Relaxed structures: amorphous SiO2/HfO2 with an oxide layer of 75% U and 25% Nd

Each slab has the added oxide between SiO2 below and HfO2 above. Learned potentials melted, quenched and relaxed it. DFT then relaxed only its middle, for up to 12 steps.

A slab (Hf24Nd2O117Si24U6), relaxed in r2SCAN:
173
Lattice="10.5 0 0 0 10.5 0 0 0 30" pbc="T T F"
O 3.78 10.468 5.087
O 1.109 0.936 5.166
O 6.567 9.819 5.346
O 9.047 0.356 5.377
O 8.426 7.992 5.504
Si 2.573 0.771 5.847
Si 8.095 9.594 5.878
Si 10.237 1.318 6.001
O 10.096 2.97 6.011
O 6.473 6.124 6.003
Si 5.128 10.182 6.011
O 3.135 2.263 6.185
O 8.878 5.301 6.25
Si 7.968 6.648 6.36
O 5.051 3.951 6.531
O 5.435 1.147 6.693
O 4.681 8.892 6.897
Si 4.541 2.48 6.982
Si 9.962 4.317 6.974
Si 5.628 5.337 7.154
O 0.673 5.413 7.253
O 2.347 10.496 7.283
O 8.275 9.634 7.491
O 10.433 0.871 7.556
O 2.32 7.533 7.672
O 4.578 6.407 7.761
O 7.896 7.128 7.929
Si 3.906 7.888 7.91
Si 0.96 6.769 8.147
O 10.276 7.886 8.134
Si 1.273 0.52 8.387
O 9.624 3.639 8.42
O 6.603 4.826 8.352
Si 8.754 8.41 8.443
O 4.354 2.448 8.588
O 1.907 1.823 9.109
O 4.071 8.367 9.463
O 0.95 9.895 9.48
Si 3.143 2.698 9.687
O 1.219 6.384 9.677
Si 6.962 4.739 9.92
Si 9.495 3.418 10.018
O 2.485 4.156 10.033
O 8.449 8.618 9.983
O 7.884 3.451 10.288
O 7.926 5.975 10.313
O 10.1 2.058 10.69
Si 1.349 5.18 10.74
O 10.352 4.533 10.775
O 5.614 4.751 10.825
O 6.187 7.814 10.848
Si 7.74 7.461 10.859
Si 4.603 8.069 10.949
O 3.748 2.212 11.136
Si 1.076 9.67 11.092
O 2.078 8.534 11.541
O 1.57 0.601 11.691
O 4.113 6.742 11.793
O 10.069 9.509 11.751
O 4.59 9.449 11.887
Si 0.527 1.776 12.011
Si 4.959 5.351 12.191
O 1.644 5.684 12.207
O 7.566 0.004 12.328
O 8.377 7.451 12.355
Si 3.21 2.771 12.591
O 1.558 2.908 12.581
O 3.979 4.208 12.826
Si 9.124 10.28 12.81
O 9.929 1.226 13.111
U 5.631 0.039 13.212
O 6.109 5.834 13.212
Nd 2.113 7.411 13.494
O 3.624 1.665 13.719
O 6.374 8.599 14.081
U 7.652 6.981 14.19
O 9.107 9.486 14.224
O 8.535 5.238 14.404
O 6.326 1.129 14.521
O 4.319 9.878 14.639
O 1.419 9.85 14.772
O 4.01 7.292 15.001
O 0.384 4.165 15.372
O 0.998 6.787 15.385
Hf 2.825 0.573 15.453
O 8.881 1.632 15.531
Hf 10.157 0.043 15.638
U 9.041 3.618 15.89
O 6.853 6.867 15.939
U 5.035 8.27 16.167
O 1.161 1.373 16.339
Si 0.732 5.559 16.314
O 7.237 3.474 16.46
O 3.629 2.172 16.699
O 6.212 9.562 16.805
Nd 6.016 1.521 16.975
O 9.722 5.686 17.065
O 3.487 9.832 17.059
O 9.382 9.694 17.175
O 1.898 4.93 17.265
O 4.468 6.448 17.302
O 10.046 2.946 17.61
Hf 2.008 2.736 17.668
O 7.581 1.247 18.738
O 2.237 7.545 18.795
O 7.574 7.82 18.819
U 3.549 6.052 18.944
O 5.04 0.865 18.984
O 7.577 4.48 18.977
O 4.852 4.579 19.026
O 4.809 8.207 19.037
O 2.239 1.154 19.056
U 8.773 6.178 19.131
O 10.096 7.877 19.122
Hf 8.936 9.635 19.101
Hf 3.691 9.937 19.123
O 10.021 0.854 19.293
Hf 9.005 2.635 19.4
O 9.995 4.54 19.422
O 2.308 3.796 19.456
Hf 1.1 7.856 20.546
Hf 6.203 8.03 20.517
O 7.447 9.742 20.511
Hf 1.007 0.73 20.597
Hf 6.313 1.045 20.552
Hf 6.199 4.387 20.58
O 2.269 9.566 20.571
Hf 1.021 4.536 20.696
O 7.598 2.735 20.848
O 2.307 6.14 20.758
O 7.53 6.249 20.753
O 0.034 2.639 21.013
O 5.032 6.235 20.994
O 10.27 9.583 21.015
O 5.087 2.718 21.1
O 10.276 6.278 21.078
O 4.982 9.772 21.058
O 0.965 0.945 22.712
O 6.218 0.946 22.717
O 0.968 4.441 22.71
O 6.217 4.447 22.718
O 0.967 7.943 22.711
O 6.22 7.942 22.716
O 3.692 0.948 22.913
O 8.938 0.946 22.905
O 3.69 4.449 22.912
O 8.94 4.449 22.904
O 3.69 7.95 22.913
O 8.942 7.946 22.905
Hf 4.806 2.7 23.202
Hf 10.055 2.697 23.191
Hf 4.804 6.2 23.204
Hf 10.056 6.197 23.192
Hf 4.806 9.698 23.205
Hf 10.055 9.698 23.193
Hf 2.219 0.947 24.298
Hf 7.472 0.945 24.299
Hf 2.218 4.445 24.298
Hf 7.473 4.447 24.299
Hf 2.217 7.946 24.299
Hf 7.474 7.944 24.299
O 0.925 2.698 24.666
O 3.367 2.697 24.726
O 6.179 2.7 24.674
O 8.619 2.697 24.718
O 0.925 6.197 24.666
O 3.364 6.197 24.727
O 6.178 6.202 24.674
O 8.621 6.196 24.722
O 0.926 9.697 24.666
O 3.366 9.698 24.729
O 6.18 9.696 24.674
O 8.621 9.696 24.721

A slab (Hf24Nd2O117Si24U6), relaxed in r2SCAN:
173
Lattice="10.5 0 0 0 10.5 0 0 0 30" pbc="T T F"
O 0.8 4.905 5.124
O 2.121 7.28 5.108
O 3.674 9.359 5.413
O 4.831 1.484 5.517
O 0.813 2.128 5.469
O 10.127 7.461 5.479
O 3.021 3.514 5.585
Si 0.868 6.426 5.691
O 6.137 9.443 5.748
Si 1.425 3.586 5.872
O 0.05 10.174 5.882
Si 4.831 10.38 5.992
Si 3.241 7.932 6.08
Si 4.372 2.923 6.273
O 5.405 4.219 6.258
O 4.287 6.705 6.264
Si 9.913 8.779 6.432
O 6.742 6.724 6.5
Si 0.687 0.964 6.619
Si 6.857 8.357 6.744
O 8.355 8.876 6.662
Si 5.452 5.758 6.871
O 1.055 6.288 7.31
O 2.126 0.716 7.362
O 1.073 3.748 7.448
O 2.691 8.242 7.597
O 4.603 10.493 7.584
O 10.264 1.556 7.843
O 4.023 2.496 7.816
O 0.096 8.623 7.895
Si 3.498 0.993 8.214
Si 1.317 7.613 8.2
O 6.269 8.581 8.23
O 5.309 5.519 8.478
Si 0.381 2.865 8.602
O 9.818 3.849 9.384
O 5.952 2.778 9.529
O 1.496 2.366 9.66
Si 5.911 4.463 9.664
Si 5.816 8.89 9.719
O 3.801 0.982 9.786
O 1.687 7.528 9.792
O 7.444 4.869 9.898
O 4.298 8.338 9.9
O 6.109 10.494 9.998
O 9.563 6.54 10.062
Si 5.36 1.427 10.194
Si 9.043 5.046 10.248
Si 3.024 7.811 10.754
O 6.673 8.056 10.807
O 4.91 4.645 10.912
O 9.745 0.03 11.332
Si 1.553 2.55 11.274
Nd 10.026 8.32 11.527
O 2.365 3.925 11.554
O 3.222 6.443 11.618
O 2.628 9.06 11.677
O 5.083 1.589 11.793
O 0.038 2.505 11.824
O 9.181 4.762 11.88
Si 3.649 4.884 11.9
O 2.253 1.249 11.959
Si 9.559 1.281 12.277
Si 6.691 8.17 12.441
O 7.973 1.771 12.508
U 3.885 0.154 12.656
O 8.196 8.413 12.845
O 5.57 9.309 12.873
O 6.056 6.795 13.146
O 4.084 4.496 13.425
Si 9.524 5.193 13.379
O 10.358 6.627 13.384
O 9.849 1.049 13.888
O 0.589 9.043 13.97
O 3.14 9.737 14.098
O 10.415 4.077 14.162
O 8.182 5.419 14.246
O 5.298 1.015 14.354
O 2.736 1.792 14.355
U 7.467 1.629 14.527
Si 0.43 7.572 14.641
O 6.327 3.359 14.663
Hf 1.099 0.373 14.843
U 6.348 6.019 15.033
U 4.162 3.008 15.085
O 1.83 6.905 15.066
O 7.028 7.872 15.525
O 7.423 10.332 15.533
Si 0.623 3.861 15.609
O 2.218 4.208 15.555
Nd 5.116 9.434 15.743
O 4.543 7.126 15.848
O 9.949 7.651 15.938
O 0.495 2.308 16.073
O 8.211 2.222 16.201
O 4.572 4.64 16.175
O 2.423 10.317 16.334
O 10.285 10.304 16.317
Hf 2.941 6.014 16.414
O 0.009 5.047 16.58
O 4.41 1.805 16.738
O 7.055 5.56 16.75
Hf 8.505 8.912 16.777
Hf 9.666 1.569 17.611
Hf 1.24 9.479 17.646
O 1.961 7.474 17.717
O 5.24 9.681 17.999
O 2.181 5.048 18.219
O 7.436 7.916 18.168
O 8.425 10.464 18.165
U 0.236 6.186 18.307
O 10.049 8.444 18.436
Hf 4.03 0.88 18.518
O 9.928 3.295 18.519
O 0.478 0.492 18.73
O 6.119 4.097 18.848
Hf 7.039 5.83 18.801
O 2.749 9.782 18.984
O 2.925 2.398 19.193
O 9.017 5.675 19.216
Hf 6.204 8.849 19.661
O 5.507 1.222 19.762
O 5.916 6.941 19.896
Hf 2.671 4.125 19.987
O 0.822 6.711 20.047
Hf 9.536 9.987 19.984
O 9.072 1.412 20.224
O 3.353 6.446 20.223
U 2.592 8.13 20.418
Hf 6.006 3 20.462
Hf 9.567 3.267 20.464
O 4.385 9.099 20.848
O 7.798 9.386 20.781
O 7.776 3.994 20.932
O 0.891 4.057 20.887
O 0.894 9.299 20.902
O 4.404 4.034 20.975
O 2.613 2.808 22.608
O 6.11 2.81 22.61
O 9.612 2.805 22.612
O 2.612 8.057 22.624
O 6.111 8.058 22.624
O 9.611 8.054 22.623
O 2.613 0.083 22.812
O 6.115 0.083 22.814
O 9.613 0.077 22.817
O 2.612 5.335 22.809
O 6.117 5.335 22.814
O 9.614 5.333 22.81
Hf 0.863 4.22 23.094
Hf 4.363 4.223 23.094
Hf 7.865 4.221 23.098
Hf 0.864 9.468 23.108
Hf 4.363 9.47 23.108
Hf 7.862 9.468 23.11
Hf 2.614 1.559 24.194
Hf 6.114 1.558 24.195
Hf 9.614 1.554 24.196
Hf 2.613 6.801 24.203
Hf 6.115 6.804 24.205
Hf 9.615 6.801 24.203
O 0.864 0.41 24.626
O 4.364 0.412 24.624
O 7.863 0.409 24.629
O 0.866 2.849 24.565
O 7.859 2.847 24.567
O 4.359 2.851 24.565
O 0.863 5.655 24.625
O 4.363 5.656 24.623
O 7.869 5.654 24.628
O 0.863 8.096 24.579
O 4.362 8.096 24.579
O 7.859 8.095 24.581

A slab (Hf24Nd2O117Si24U6), relaxed in r2SCAN:
173
Lattice="10.5 0 0 0 10.5 0 0 0 30" pbc="T T F"
O 8.537 1.519 5.108
O 7.627 9.33 5.144
O 7.318 6.586 5.21
O 9.685 7.836 5.34
O 8.149 4.062 5.383
O 0.241 3.421 5.451
O 1.026 5.926 5.614
Si 7.677 0.293 5.839
Si 9.214 2.897 5.767
O 5.529 4.662 5.755
Si 8.112 7.9 5.774
Si 7.079 5.138 5.944
O 2.837 4.144 6.002
Si 0.442 7.311 6.193
O 6.146 0.677 6.272
Si 1.261 4.443 6.252
O 1.574 8.473 6.459
Si 4.309 4.074 6.68
O 4.557 2.524 6.993
O 8.451 0.153 7.256
O 9.367 2.627 7.365
O 7.882 7.853 7.395
O 7.405 5.312 7.536
Si 5.653 1.527 7.591
O 10.353 6.924 7.643
O 3.285 7.091 7.756
Si 2.449 8.462 7.842
O 0.984 4.418 7.871
Si 8.473 1.536 8.125
O 4.376 4.827 8.115
O 7.002 2.208 8.195
O 3.362 9.729 8.19
Si 7.291 6.694 8.384
O 5.745 7.101 8.533
Si 0.199 5.656 8.671
Si 4.351 6.326 8.691
O 5.221 0.71 8.896
O 1.311 8.731 8.928
Si 3.903 0.029 9.479
O 8.997 1.017 9.598
O 9.7 4.794 9.593
O 7.724 6.436 9.898
O 0.843 6.533 9.966
O 3.039 1.241 10.144
O 3.918 6.193 10.258
Si 0.843 8.168 10.334
O 9.988 9.042 10.612
O 4.294 9.411 10.575
O 1.519 3.478 10.706
Si 9.765 0.17 10.774
O 7.046 3.844 10.932
O 0.701 0.867 11.004
Si 1.89 1.955 11.05
Si 7.332 5.409 11.136
O 1.952 8.593 11.412
U 10.473 4.736 11.617
Si 4.409 6.105 11.825
O 9.572 3.069 11.938
O 6.011 5.984 11.888
Si 3.472 8.878 11.874
O 8.857 0.31 12.116
O 8.664 5.629 12.072
Nd 7.488 2.257 12.437
O 0.592 6.518 12.451
O 4.122 7.557 12.483
O 2.387 2.136 12.653
O 3.603 4.986 12.708
O 3.591 10.127 12.904
O 0.665 4.27 13.748
O 6.98 10.491 13.89
O 0.593 0.236 14.029
O 7.778 4.058 14.007
O 1.981 8.302 14.035
Hf 9.116 10.32 14.143
U 2.508 0.75 14.24
Hf 2.639 4.039 14.177
U 0.749 7.084 14.518
O 9.574 8.399 14.476
O 8.943 1.875 14.613
O 4.202 2.587 14.738
U 9.179 3.844 15.188
O 2.352 5.572 15.402
O 9.824 6.01 15.411
O 1.815 2.358 15.467
Si 6.668 10.22 15.456
O 2.958 10.128 15.7
O 5.857 8.855 15.879
O 8.173 9.934 16.034
O 5.924 0.994 16.062
Si 4.912 2.239 16.189
O 7.682 5.236 16.528
O 5.84 3.499 16.568
O 10.362 3.576 16.596
O 1.146 7.805 16.603
Nd 8.315 7.515 16.721
O 3.809 7.562 16.964
O 3.832 1.776 17.3
Si 5.136 8.436 17.317
Hf 2.335 6.199 17.458
Hf 2.324 9.301 17.523
Hf 1.789 2.439 17.581
Si 6.77 4.37 17.567
O 2.842 4.25 17.676
O 1.435 0.484 18.049
O 4.352 9.691 18.024
O 6.378 7.798 18.12
O 7.88 3.589 18.506
O 5.81 5.266 18.54
O 0.692 5.892 18.75
O 8.496 6.449 18.862
O 0.37 3.114 18.987
O 5.428 2.779 19.176
O 1.868 8.329 19.17
O 6.574 10.473 19.193
Hf 9.544 4.703 19.293
O 3.308 6.267 19.256
Hf 4.587 0.85 19.372
O 2.919 2.46 19.543
Hf 4.036 4.334 19.483
O 9.692 9.971 19.772
U 6.826 6.599 20.235
O 3.135 10.456 20.333
Hf 1.64 6.456 20.513
Hf 1.239 9.885 20.528
O 8.345 1.719 20.649
Hf 6.806 3.044 20.599
U 7.949 10.28 20.613
Hf 1.4 2.994 20.731
O 8.016 4.846 20.721
O 7.968 8.274 20.796
O 2.667 4.626 20.941
O 5.435 7.682 20.89
O 0.164 4.767 21.05
O 5.658 1.278 21.145
O 5.471 4.676 21.059
O 0.566 1.215 21.188
O 0.563 8.09 21.23
O 1.538 2.943 22.778
O 6.786 2.948 22.758
O 1.537 6.448 22.781
O 6.784 6.452 22.76
O 1.538 9.95 22.78
O 6.783 9.959 22.756
O 9.511 2.945 22.966
O 4.256 2.95 22.962
O 9.511 6.448 22.968
O 4.254 6.452 22.958
O 9.51 9.947 22.964
O 4.254 9.951 22.96
Hf 5.373 1.201 23.241
Hf 5.372 4.701 23.241
Hf 5.371 8.203 23.239
Hf 0.128 1.196 23.261
Hf 0.126 4.696 23.263
Hf 0.127 8.199 23.263
Hf 8.034 2.946 24.347
Hf 8.034 6.449 24.347
Hf 8.034 9.95 24.345
Hf 2.793 2.947 24.36
Hf 2.793 6.449 24.361
Hf 2.793 9.949 24.361
O 1.498 1.201 24.738
O 6.741 1.205 24.717
O 1.496 4.698 24.737
O 6.74 4.703 24.714
O 1.497 8.2 24.738
O 6.741 8.208 24.71
O 3.942 1.198 24.778
O 9.184 1.196 24.779
O 3.94 4.7 24.776
O 9.18 4.696 24.778
O 3.941 8.199 24.777
O 9.181 8.2 24.78

A slab (Hf24Nd2O117Si24U6), relaxed in r2SCAN:
173
Lattice="10.5 0 0 0 10.5 0 0 0 30" pbc="T T F"
O 0.289 7.352 5.13
O 8.168 8.371 5.129
O 7.539 0.433 5.289
O 8.546 5.795 5.338
O 2.95 8.216 5.335
O 5.524 9.154 5.26
O 7.878 3.098 5.664
Si 9.219 7.242 5.663
Si 7.068 9.426 5.731
O 3.415 0.221 5.991
O 10.325 4.081 6.035
Si 4.06 9.236 5.99
O 9.895 1.526 6.058
Si 1.636 7.568 6.057
Si 8.265 1.59 6.166
O 1.94 2.366 6.184
Si 8.732 4.411 6.157
Si 0.412 2.685 6.6
O 2.099 6.208 6.83
Si 2.875 1.327 7.035
O 1.203 8.597 7.247
O 9.375 7.399 7.281
O 7.112 9.356 7.363
O 4.313 8.902 7.541
O 7.849 1.303 7.745
O 4.19 2.051 7.681
O 8.316 4.594 7.701
Si 10.303 8.498 8.044
O 9.588 9.929 7.994
O 1.874 0.763 8.225
O 0.317 2.795 8.229
O 5.764 4.244 8.23
O 3.12 4.274 8.255
Si 2.657 5.803 8.304
Si 8.041 10.284 8.33
Si 4.426 3.384 8.583
Si 7.17 4.839 8.796
O 3.954 6.67 8.76
O 6.74 6.407 8.994
Si 0.903 1.622 9.226
Si 4.003 9.205 9.157
O 1.597 6.124 9.464
Si 5.318 6.871 9.624
O 0.026 8.137 9.601
O 4.065 0.245 9.731
O 2.592 8.652 9.765
O 5.267 8.463 9.861
O 7.682 10.047 9.887
O 10.249 0.983 10.097
O 4.451 2.879 10.107
O 7.674 4.227 10.193
Si 1.434 7.582 10.174
O 2.025 1.944 10.471
Si 3.631 1.566 10.576
O 7.035 1.81 10.953
O 5.12 6.101 11.044
Si 7.294 0.26 11.285
Si 7.694 3.216 11.474
O 1.402 7.335 11.754
O 5.935 10.1 11.912
O 3.992 1.424 12.153
O 9.098 2.998 12.177
Nd 0.029 1.223 12.255
O 6.59 3.823 12.531
O 8.342 0.163 12.553
O 7.647 6.361 12.819
O 0.672 9.659 12.78
Si 4.911 0.339 12.921
U 5.865 5.702 12.953
Si 0.918 8.136 13.088
O 3.837 9.799 13.499
O 10.141 7.294 13.707
O 4.32 4.96 13.753
O 5.89 0.91 14.128
O 2.077 7.926 14.224
O 4.654 7.523 14.554
Si 3.473 8.666 14.571
U 7.707 0.073 14.801
O 7.74 8.267 14.839
U 8.643 6.58 14.887
O 9.493 10.425 14.98
O 6.478 5.647 15.104
O 9.363 4.797 15.188
O 2.708 4.949 15.709
Hf 4.527 5.846 15.756
O 8.113 1.951 15.984
O 3.76 2.272 16.034
O 0.658 2.387 15.999
O 3.421 9.366 16.07
O 6.509 10.17 16.426
O 9.744 7.232 16.587
U 2.318 3.248 16.724
Hf 9.408 3.36 16.689
Nd 6.061 2.299 17.06
O 4.629 4.46 17.314
O 7.687 4.219 17.359
O 0.77 4.462 17.389
O 4.651 7.294 17.371
O 0.602 9.488 17.566
U 4.682 9.238 17.706
Si 10.314 8.11 17.796
O 4.532 0.526 17.989
O 9.555 3.234 18.813
O 9.036 8.476 18.809
O 2.164 1.425 18.877
O 0.732 7.261 18.863
O 6.824 1.173 18.991
O 2.764 3.746 19.029
O 5.966 3.491 19.215
Hf 7.894 4.635 19.31
Hf 0.896 5.08 19.35
O 6.311 6.069 19.29
O 2.758 6.162 19.264
O 6.112 8.96 19.336
Hf 1.187 10.288 19.314
O 9.737 0.589 19.41
U 4.468 4.982 19.374
O 3.009 9.088 19.354
O 9.501 5.763 19.457
Hf 7.959 10.124 19.585
Hf 9.741 2.249 20.638
Hf 6.204 2.13 20.726
Hf 2.65 2.348 20.66
O 0.865 3.571 20.741
Hf 9.693 7.492 20.661
Hf 2.437 7.647 20.652
Hf 6.402 7.507 20.773
O 7.961 3.385 20.877
O 0.784 8.878 20.85
O 4.292 3.829 21.019
O 4.41 1.191 21.115
O 4.449 6.725 21.074
O 8.033 8.759 21.083
O 7.874 0.905 21.23
O 1.053 1.058 21.184
O 7.915 6.236 21.221
O 0.93 6.272 21.19
O 2.685 2.216 22.844
O 6.182 2.213 22.843
O 9.685 2.211 22.843
O 2.678 7.465 22.839
O 6.184 7.462 22.841
O 9.687 7.462 22.841
O 2.683 4.938 23.034
O 6.185 4.936 23.034
O 9.684 4.933 23.03
O 2.685 10.19 23.035
O 6.184 10.186 23.033
O 9.684 10.186 23.032
Hf 0.935 0.806 23.326
Hf 4.435 0.807 23.327
Hf 7.935 0.804 23.325
Hf 0.933 6.056 23.323
Hf 4.434 6.054 23.322
Hf 7.936 6.053 23.323
Hf 2.684 3.471 24.427
Hf 6.184 3.469 24.426
Hf 9.684 3.469 24.425
Hf 2.683 8.719 24.423
Hf 6.184 8.719 24.422
Hf 9.684 8.718 24.424
O 0.934 2.178 24.798
O 4.435 2.179 24.799
O 7.934 2.177 24.795
O 0.934 7.427 24.797
O 4.43 7.429 24.79
O 7.936 7.427 24.793
O 0.932 4.62 24.852
O 4.433 4.621 24.852
O 7.936 4.62 24.853
O 0.933 9.87 24.853
O 4.434 9.869 24.852
O 7.933 9.868 24.852

A slab (Hf24Nd2O117Si24U6), relaxed in r2SCAN:
173
Lattice="10.5 0 0 0 10.5 0 0 0 30" pbc="T T F"
O 8.62 4.161 5.133
O 5.714 4.137 5.325
O 0.747 5.16 5.291
O 2.702 7.331 5.418
O 5.277 7.773 5.605
O 7.341 6.293 5.742
O 3.892 2.138 5.753
Si 7.195 4.681 5.803
O 3.81 9.864 5.93
Si 10.064 4.243 5.952
O 3.202 4.806 6.041
Si 2.022 5.938 6.008
Si 4.367 3.67 6.176
Si 3.845 8.242 6.173
O 0.061 2.708 6.302
O 7.486 8.92 6.391
Si 6.628 7.547 6.459
O 9.301 0.423 6.571
Si 3.911 0.792 6.711
Si 8.727 9.537 7.222
O 7.202 4.192 7.341
O 9.757 8.275 7.304
Si 9.943 1.676 7.426
O 9.688 4.899 7.404
O 1.394 6.51 7.39
O 2.667 0.768 7.722
O 5.21 1.019 7.707
O 4.679 3.568 7.765
O 3.847 7.892 7.777
O 6.277 7.185 8.025
Si 0.535 7.675 8.111
Si 8.517 4.153 8.261
O 8.979 2.593 8.378
O 1.433 8.998 8.355
O 0.371 0.977 8.557
Si 5.148 2.332 8.694
O 8.257 10.079 8.673
Si 1.675 0.043 8.759
Si 4.896 7.31 8.883
O 6.562 2.682 9.447
O 0.118 7.024 9.54
O 4.265 6.063 9.625
O 8.137 4.777 9.694
O 4.844 8.624 9.83
O 4.203 2.363 10.107
O 2.547 10.377 10.118
Si 8.387 9.839 10.27
Si 7.06 3.84 10.528
O 9.886 9.278 10.63
Si 3.859 9.543 10.679
Si 10.312 7.75 10.947
O 7.397 8.716 10.88
O 8.158 0.723 11.017
O 4.909 0.128 11.204
O 5.874 4.541 11.258
Nd 3.693 4.847 11.383
Si 4.681 1.647 11.548
O 8.175 3.215 11.623
O 9.052 6.907 11.659
O 0.879 4.832 11.765
O 1.051 7.687 11.943
O 3.37 8.81 11.986
Si 7.698 1.721 12.175
O 6.107 2.005 12.193
Si 7.645 7.786 12.2
O 10.458 2.335 12.542
O 6.403 6.934 12.615
O 3.582 2.034 12.682
U 9.844 4.83 12.729
Si 2.414 7.856 12.822
O 3.187 6.461 12.973
O 8.261 8.635 13.443
O 8.151 1.252 13.642
O 8.295 4.99 13.705
O 4.324 4.16 13.811
O 0.113 10.269 14.117
Si 3.941 2.667 14.218
O 10.258 6.9 14.157
O 2.173 8.646 14.207
U 0.035 1.711 14.3
Nd 5.226 6.186 14.386
O 10.496 3.926 14.497
O 5.212 1.884 14.918
O 2.562 2.571 15.106
U 9.583 8.409 15.088
O 8.337 2.712 15.604
U 7.015 1.052 15.729
Si 2.355 8.513 15.826
O 3.416 7.255 15.941
O 6.174 7.542 15.87
O 8.67 9.885 15.862
O 6.705 4.817 16.149
O 0.279 1.688 16.189
U 8.593 4.657 16.16
O 8.813 6.545 16.354
O 0.822 8.402 16.355
O 5.961 10.13 16.379
O 3.224 9.702 16.563
Hf 1.685 3.111 16.933
O 0.014 4.478 17.05
Hf 4.869 8.185 17.052
O 2.989 4.71 17.297
O 7.566 1.348 17.572
O 2.33 1.716 18.103
O 5.173 6.687 18.524
O 8.331 4.04 18.573
O 5.007 1.299 18.659
O 3.01 8.228 18.676
O 8.149 9.265 18.697
Hf 3.336 10.486 18.696
O 5.204 9.334 18.752
O 5.085 4.179 18.928
Hf 6.752 0.114 19.025
O 1.367 3.756 19.041
Hf 10.244 5.149 19.066
U 3.215 5.377 19.114
Hf 6.78 5.403 19.239
O 8.712 6.469 19.23
O 1.173 6.486 19.399
O 1.515 10.36 19.553
O 10.06 1.61 20.202
Hf 1.514 1.97 20.179
Hf 1.62 8.415 20.218
Hf 4.985 2.595 20.267
Hf 4.97 8.005 20.335
Hf 8.381 8.157 20.285
O 6.894 1.587 20.396
Hf 8.527 2.776 20.358
O 3.392 1.354 20.555
O 3.517 6.49 20.648
O 6.653 6.836 20.599
O 3.32 3.95 20.702
O 6.806 4.12 20.79
O 9.955 4.274 20.799
O 10.207 8.847 20.774
O 6.668 9.37 20.814
O 3.403 9.257 20.874
O 1.498 2.848 22.441
O 8.505 2.848 22.441
O 4.997 2.853 22.439
O 1.502 8.097 22.449
O 5 8.102 22.446
O 8.509 8.097 22.45
O 1.497 0.125 22.644
O 4.999 0.127 22.638
O 8.502 0.123 22.643
O 1.5 5.376 22.642
O 5.001 5.38 22.634
O 8.502 5.376 22.638
Hf 3.251 4.265 22.922
Hf 6.75 4.266 22.922
Hf 10.251 4.263 22.927
Hf 3.248 9.513 22.931
Hf 6.749 9.514 22.93
Hf 10.251 9.511 22.935
Hf 1.498 1.603 24.029
Hf 4.998 1.603 24.023
Hf 8.499 1.6 24.027
Hf 1.501 6.848 24.033
Hf 5.002 6.849 24.028
Hf 8.504 6.847 24.032
O 3.248 2.898 24.397
O 6.747 2.897 24.393
O 10.249 2.896 24.402
O 6.751 5.703 24.449
O 3.249 8.145 24.405
O 6.752 8.145 24.402
O 10.254 8.143 24.411
O 3.249 0.457 24.453
O 6.747 0.456 24.451
O 10.247 0.455 24.457
O 3.254 5.703 24.45
O 10.25 5.701 24.454
